Relaxed surfaces of TaS2 (P63/mmc)

Miller indices refer to the conventional cell with roughly a = 3.3 Å, c = 12.1 Å. A slab's termination, or an adsorbate's site, needn't be the most stable one. Unless it was free, the lattice is the bulk crystal's, which may come from another functional.

A (0001) slab (4 S and 2 Ta atoms), relaxed in RPBE:
6
Lattice="3.3278 0 0 -1.6639 2.8819 0 0 0 24.1318" pbc="T T F"
S 1.664 0.961 6.586
Ta 0 0 8.165
S 1.664 0.961 9.742
S 0 1.921 14.39
Ta 0 0 15.967
S 0 1.921 17.545

A (0001) slab with H added as an adsorbate (1 H, 16 S and 8 Ta atoms), relaxed in RPBE with the first 12 atoms held:
25
Lattice="6.6556 0 0 -3.3278 5.7639 0 0 0 24.1318" pbc="T T F"
S 1.664 0.961 5.336
S 4.992 0.961 5.336
S 0 3.843 5.336
S 3.328 3.843 5.336
Ta 0 0 6.915
Ta 3.328 0 6.915
Ta -1.664 2.882 6.915
Ta 1.664 2.882 6.915
S 1.664 0.961 8.492
S 4.992 0.961 8.492
S 0 3.843 8.492
S 3.328 3.843 8.492
S 0.057 1.954 13.231
S 3.353 1.954 13.231
S 1.705 4.809 13.231
S -1.623 4.827 13.409
Ta 3.48 0.088 14.832
Ta 6.585 0.088 14.832
Ta 5.032 2.777 14.832
Ta 1.705 2.906 14.823
S -1.623 4.827 16.28
S 0.057 1.954 16.443
S 3.352 1.954 16.444
S 1.705 4.808 16.444
H -1.623 4.827 17.641

A (0001) slab (16 S and 8 Ta atoms), relaxed in RPBE with the first 12 atoms held:
24
Lattice="6.6556 0 0 -3.3278 5.7639 0 0 0 24.1318" pbc="T T F"
S 1.664 0.961 5.336
S 4.992 0.961 5.336
S 0 3.843 5.336
S 3.328 3.843 5.336
Ta 0 0 6.915
Ta 3.328 0 6.915
Ta -1.664 2.882 6.915
Ta 1.664 2.882 6.915
S 1.664 0.961 8.492
S 4.992 0.961 8.492
S 0 3.843 8.492
S 3.328 3.843 8.492
S -0.226 1.791 13.333
S 3.095 1.79 13.333
S -1.894 4.671 13.347
S 1.434 4.667 13.333
Ta 1.434 2.749 14.914
Ta 4.762 2.735 14.914
Ta -0.218 5.638 14.914
Ta 3.085 5.638 14.914
S -0.226 1.791 16.496
S 3.095 1.79 16.496
S -1.894 4.67 16.481
S 1.434 4.667 16.496

A (0001) slab with S added as an adsorbate (17 S and 8 Ta atoms), relaxed in RPBE with the first 12 atoms held:
25
Lattice="6.6556 0 0 -3.3278 5.7639 0 0 0 24.1318" pbc="T T F"
S 1.664 0.961 5.336
S 4.992 0.961 5.336
S 0 3.843 5.336
S 3.328 3.843 5.336
Ta 0 0 6.915
Ta 3.328 0 6.915
Ta -1.664 2.882 6.915
Ta 1.664 2.882 6.915
S 1.664 0.961 8.492
S 4.992 0.961 8.492
S 0 3.843 8.492
S 3.328 3.843 8.492
S 0.017 2.067 13.512
S 3.311 2.067 13.512
S 1.664 4.919 13.512
S -1.664 4.939 13.696
Ta -0.102 0.194 15.117
Ta 3.429 0.194 15.117
Ta -1.664 2.901 15.118
Ta 1.664 3.017 15.118
S -1.664 4.939 16.612
S 0.014 2.065 16.721
S 3.314 2.065 16.721
S 1.664 4.922 16.721
S -1.664 4.94 18.584

A (0001) slab with H added as an adsorbate (1 H, 12 S and 6 Ta atoms), relaxed in RPBE with the first 9 atoms held:
19
Lattice="0 5.7639 0 -4.9917 2.8819 0 0 0 24.1318" pbc="T T F"
S -1.664 0.961 5.336
S -3.328 3.843 5.336
S 0 3.843 5.336
Ta 0 0 6.915
Ta -1.664 2.882 6.915
Ta -3.328 5.764 6.915
S -1.664 0.961 8.492
S -3.328 3.843 8.492
S 0 3.843 8.492
S -3.483 2.011 13.124
S -0.155 2.011 13.124
S -1.819 4.893 13.254
Ta -0.089 0.127 14.714
Ta -1.819 2.896 14.714
Ta -3.548 5.891 14.714
S -1.819 4.893 16.206
S -3.483 2.011 16.325
S -0.155 2.011 16.325
H -1.819 4.893 17.565

A (0001) slab with H added as an adsorbate (1 H, 12 S and 6 Ta atoms), relaxed in RPBE with the first 9 atoms held:
19
Lattice="0 5.7639 0 -4.9917 2.8819 0 0 0 24.1318" pbc="T T F"
S -1.664 0.961 5.336
S -3.328 3.843 5.336
S 0 3.843 5.336
Ta 0 0 6.915
Ta -1.664 2.882 6.915
Ta -3.328 5.764 6.915
S -1.664 0.961 8.492
S -3.328 3.843 8.492
S 0 3.843 8.492
S -1.651 4.766 13.315
S -3.34 7.648 13.315
S 0 1.882 13.357
Ta -1.689 2.843 14.891
Ta -3.303 5.725 14.891
Ta 0 5.721 14.891
S -1.677 4.764 16.481
S -3.315 7.646 16.481
S 0 2.045 16.593
H 0 0.631 16.858

A (0001) slab (12 S and 6 Ta atoms), relaxed in RPBE with the first 9 atoms held:
18
Lattice="0 5.7639 0 -4.9917 2.8819 0 0 0 24.1318" pbc="T T F"
S -1.664 0.961 5.336
S -3.328 3.843 5.336
S 0 3.843 5.336
Ta 0 0 6.915
Ta -1.664 2.882 6.915
Ta -3.328 5.764 6.915
S -1.664 0.961 8.492
S -3.328 3.843 8.492
S 0 3.843 8.492
S -3.524 2.034 13.635
S -0.196 2.034 13.635
S -1.86 4.916 13.635
Ta -0.196 0.113 15.212
Ta -1.86 2.995 15.212
Ta -3.524 5.877 15.212
S -3.524 2.034 16.788
S -0.196 2.034 16.788
S -1.86 4.916 16.789

A (0001) slab with OH added as an adsorbate (1 H, 1 O, 12 S and 6 Ta atoms), relaxed in RPBE with the first 9 atoms held:
20
Lattice="0 5.7639 0 -4.9917 2.8819 0 0 0 24.1318" pbc="T T F"
S -1.664 0.961 5.336
S -3.328 3.843 5.336
S 0 3.843 5.336
Ta 0 0 6.915
Ta -1.664 2.882 6.915
Ta -3.328 5.764 6.915
S -1.664 0.961 8.492
S -3.328 3.843 8.492
S 0 3.843 8.492
S -0.058 1.774 13.317
S -3.377 7.532 13.316
S -1.716 4.65 13.468
Ta -1.72 2.641 14.922
Ta -3.457 5.654 14.913
Ta -4.963 8.541 14.908
S -1.704 4.657 16.346
S -0.054 1.766 16.534
S -3.382 7.53 16.53
O -1.675 4.636 18.017
H -1.258 5.482 18.283

A (0001) slab with Cl added as an adsorbate (1 Cl, 16 S and 8 Ta atoms), relaxed in RPBE with the first 12 atoms held:
25
Lattice="6.6556 0 0 -3.3278 5.7639 0 0 0 24.1318" pbc="T T F"
S 1.664 0.961 5.336
S 4.992 0.961 5.336
S 0 3.843 5.336
S 3.328 3.843 5.336
Ta 0 0 6.915
Ta 3.328 0 6.915
Ta -1.664 2.882 6.915
Ta 1.664 2.882 6.915
S 1.664 0.961 8.492
S 4.992 0.961 8.492
S 0 3.843 8.492
S 3.328 3.843 8.492
S 0.056 1.934 13.313
S -1.624 4.845 13.313
S 1.737 4.845 13.313
S 3.384 1.954 13.532
Ta 0.057 0.033 14.915
Ta -1.482 2.987 14.926
Ta 1.594 2.987 14.926
Ta 0.056 5.651 14.926
S 3.384 1.954 16.327
S 0.057 1.934 16.534
S -1.625 4.846 16.534
S 1.737 4.846 16.534
Cl 3.383 1.953 18.392

A (0001) slab with N added as an adsorbate (1 N, 12 S and 6 Ta atoms), relaxed in RPBE with the first 9 atoms held:
19
Lattice="0 5.7639 0 -4.9917 2.8819 0 0 0 24.1318" pbc="T T F"
S -1.664 0.961 5.336
S -3.328 3.843 5.336
S 0 3.843 5.336
Ta 0 0 6.915
Ta -1.664 2.882 6.915
Ta -3.328 5.764 6.915
S -1.664 0.961 8.492
S -3.328 3.843 8.492
S 0 3.843 8.492
S -3.175 1.833 13.429
S -4.89 4.735 13.428
S -1.554 4.749 13.428
Ta -4.859 2.805 14.992
Ta -1.54 2.828 15.011
Ta -3.219 5.684 15.011
S -3.088 1.783 16.584
S -4.982 4.756 16.705
S -1.618 4.819 16.705
N -0.134 0.077 17.119

A (0001) slab with N added as an adsorbate (1 N, 12 S and 6 Ta atoms), relaxed in RPBE with the first 9 atoms held:
19
Lattice="0 5.7639 0 -4.9917 2.8819 0 0 0 24.1318" pbc="T T F"
S -1.664 0.961 5.336
S -3.328 3.843 5.336
S 0 3.843 5.336
Ta 0 0 6.915
Ta -1.664 2.882 6.915
Ta -3.328 5.764 6.915
S -1.664 0.961 8.492
S -3.328 3.843 8.492
S 0 3.843 8.492
S -3.248 1.882 13.326
S -4.917 4.753 13.326
S -1.595 4.764 13.316
Ta -1.592 2.844 14.893
Ta -3.245 5.716 14.928
Ta -4.923 8.603 14.893
S -0.036 1.792 16.496
S -3.234 2.017 16.496
S -1.546 4.735 16.656
N -2.995 5.572 17.049

A (0001) slab with N added as an adsorbate (1 N, 12 S and 6 Ta atoms), relaxed in RPBE with the first 9 atoms held:
19
Lattice="0 5.7639 0 -4.9917 2.8819 0 0 0 24.1318" pbc="T T F"
S -1.664 0.961 5.336
S -3.328 3.843 5.336
S 0 3.843 5.336
Ta 0 0 6.915
Ta -1.664 2.882 6.915
Ta -3.328 5.764 6.915
S -1.664 0.961 8.492
S -3.328 3.843 8.492
S 0 3.843 8.492
S -3.301 1.906 13.347
S 0 1.953 13.347
S -1.691 4.788 13.347
Ta 0 0 14.867
Ta -1.664 2.882 14.949
Ta -3.328 5.764 14.949
S -3.282 1.895 16.591
S 0 1.974 16.591
S -1.709 4.777 16.591
N 0 0 16.991

A (0001) slab with N added as an adsorbate (1 N, 12 S and 6 Ta atoms), relaxed in RPBE with the first 9 atoms held:
19
Lattice="0 5.7639 0 -4.9917 2.8819 0 0 0 24.1318" pbc="T T F"
S -1.664 0.961 5.336
S -3.328 3.843 5.336
S 0 3.843 5.336
Ta 0 0 6.915
Ta -1.664 2.882 6.915
Ta -3.328 5.764 6.915
S -1.664 0.961 8.492
S -3.328 3.843 8.492
S 0 3.843 8.492
S -3.328 1.921 13.169
S -1.664 4.803 13.169
S 0 1.921 13.316
Ta -1.728 2.919 14.787
Ta 0 5.69 14.787
Ta -3.264 5.801 14.787
S 0 1.921 16.337
S -3.328 1.921 16.383
S -1.664 4.803 16.383
N 0 1.921 17.87

A (0001) slab with N added as an adsorbate (1 N, 12 S and 6 Ta atoms), relaxed in RPBE with the first 9 atoms held:
19
Lattice="0 5.7639 0 -4.9917 2.8819 0 0 0 24.1318" pbc="T T F"
S -1.664 0.961 5.336
S -3.328 3.843 5.336
S 0 3.843 5.336
Ta 0 0 6.915
Ta -1.664 2.882 6.915
Ta -3.328 5.764 6.915
S -1.664 0.961 8.492
S -3.328 3.843 8.492
S 0 3.843 8.492
S -3.392 1.958 13.1
S -1.664 4.729 13.1
S -4.927 4.84 13.1
N -1.664 0.961 14.764
Ta -4.909 2.834 14.768
Ta -1.664 2.977 14.768
Ta -3.41 5.716 14.768
S -3.392 1.958 16.436
S -1.664 4.729 16.436
S -4.928 4.84 16.436

A (0001) slab with N added as an adsorbate (1 N, 16 S and 8 Ta atoms), relaxed in RPBE with the first 12 atoms held:
25
Lattice="6.6556 0 0 -3.3278 5.7639 0 0 0 24.1318" pbc="T T F"
S 1.664 0.961 5.336
S 4.992 0.961 5.336
S 0 3.843 5.336
S 3.328 3.843 5.336
Ta 0 0 6.915
Ta 3.328 0 6.915
Ta -1.664 2.882 6.915
Ta 1.664 2.882 6.915
S 1.664 0.961 8.492
S 4.992 0.961 8.492
S 0 3.843 8.492
S 3.328 3.843 8.492
S 3.302 1.936 13.342
S 0.023 1.925 13.391
S -1.634 4.786 13.364
S 1.673 4.781 13.391
Ta 3.336 0.048 14.941
Ta 4.954 2.851 14.941
Ta -3.305 5.751 14.92
Ta 1.723 2.848 14.98
S -1.505 4.712 16.515
S -0.09 1.911 16.64
S 3.323 1.924 16.573
S 1.628 4.886 16.64
N 6.475 0.104 17.043

A (0001) slab with N added as an adsorbate (1 N, 16 S and 8 Ta atoms), relaxed in RPBE with the first 12 atoms held:
25
Lattice="6.6556 0 0 -3.3278 5.7639 0 0 0 24.1318" pbc="T T F"
S 1.664 0.961 5.336
S 4.992 0.961 5.336
S 0 3.843 5.336
S 3.328 3.843 5.336
Ta 0 0 6.915
Ta 3.328 0 6.915
Ta -1.664 2.882 6.915
Ta 1.664 2.882 6.915
S 1.664 0.961 8.492
S 4.992 0.961 8.492
S 0 3.843 8.492
S 3.328 3.843 8.492
S 0 1.948 13.344
S 3.328 1.921 13.32
S -1.641 4.79 13.344
S 1.641 4.79 13.344
Ta 0 0 14.85
Ta 3.328 0.053 14.932
Ta 1.709 2.856 14.932
Ta 4.946 2.856 14.932
S 3.328 1.921 16.545
S 0 1.969 16.56
S -1.622 4.779 16.56
S 1.622 4.779 16.56
N 0 0 16.962

A (0001) slab with N added as an adsorbate (1 N, 16 S and 8 Ta atoms), relaxed in RPBE with the first 12 atoms held:
25
Lattice="6.6556 0 0 -3.3278 5.7639 0 0 0 24.1318" pbc="T T F"
S 1.664 0.961 5.336
S 4.992 0.961 5.336
S 0 3.843 5.336
S 3.328 3.843 5.336
Ta 0 0 6.915
Ta 3.328 0 6.915
Ta -1.664 2.882 6.915
Ta 1.664 2.882 6.915
S 1.664 0.961 8.492
S 4.992 0.961 8.492
S 0 3.843 8.492
S 3.328 3.843 8.492
S 3.513 1.8 13.294
S -1.466 4.703 13.294
S 1.84 4.702 13.294
S 0.186 1.814 13.483
Ta -1.574 2.83 14.908
Ta 1.946 2.83 14.909
Ta -3.142 5.546 14.909
Ta 0.187 5.656 14.899
S 0.185 1.814 16.421
S 3.514 1.795 16.506
S -1.461 4.705 16.506
S 1.834 4.705 16.507
N 0.187 1.813 17.956

A (0001) slab with N added as an adsorbate (1 N, 16 S and 8 Ta atoms), relaxed in RPBE with the first 12 atoms held:
25
Lattice="6.6556 0 0 -3.3278 5.7639 0 0 0 24.1318" pbc="T T F"
S 1.664 0.961 5.336
S 4.992 0.961 5.336
S 0 3.843 5.336
S 3.328 3.843 5.336
Ta 0 0 6.915
Ta 3.328 0 6.915
Ta -1.664 2.882 6.915
Ta 1.664 2.882 6.915
S 1.664 0.961 8.492
S 4.992 0.961 8.492
S 0 3.843 8.492
S 3.328 3.843 8.492
S -0.063 1.958 13.103
S 3.391 1.958 13.103
S -1.664 4.73 13.103
S 1.664 4.803 13.067
N 1.664 0.961 14.72
Ta -1.664 2.882 14.719
Ta 1.664 2.961 14.719
Ta 0.069 5.724 14.719
Ta 3.259 5.724 14.719
S -0.063 1.958 16.337
S 3.391 1.958 16.337
S -1.664 4.731 16.337
S 1.664 4.803 16.372

A (0001) slab with C added as an adsorbate (1 C, 12 S and 6 Ta atoms), relaxed in RPBE with the first 9 atoms held:
19
Lattice="0 5.7639 0 -4.9917 2.8819 0 0 0 24.1318" pbc="T T F"
S -1.664 0.961 5.336
S -3.328 3.843 5.336
S 0 3.843 5.336
Ta 0 0 6.915
Ta -1.664 2.882 6.915
Ta -3.328 5.764 6.915
S -1.664 0.961 8.492
S -3.328 3.843 8.492
S 0 3.843 8.492
S 0 1.97 13.404
S -1.714 4.765 13.404
S -3.278 7.647 13.404
Ta 0 5.754 14.842
Ta -1.664 2.872 15.043
Ta -3.328 5.754 15.043
S 0 1.832 16.696
S -1.594 4.835 16.696
S -3.398 7.717 16.696
C 0 5.755 17.001
